Relaxed crystal structures

Cs3GaF6 (I4/m), relaxed in r2SCAN:
{"group": "I4/m", "cell": {"a": 6.591, "c": 9.509}, "sites": [["Ga", "2a", 0, 0, 0], ["Cs", "2b", 0, 0, 0.5], ["Cs", "4d", 0, 0.5, 0.25], ["F", "4e", 0, 0, 0.2007], ["F", "8h", 0.2455, 0.1517, 0]]}

CsGa2F7 (P4/mmm), relaxed in r2SCAN:
{"group": "P4/mmm", "cell": {"a": 3.819, "c": 10.279}, "sites": [["Cs", "1d", 0.5, 0.5, 0.5], ["Ga", "2g", 0, 0, 0.1823], ["F", "1a", 0, 0, 0], ["F", "2g", 0, 0, 0.3609], ["F", "4i", 0, 0.5, 0.1816]]}
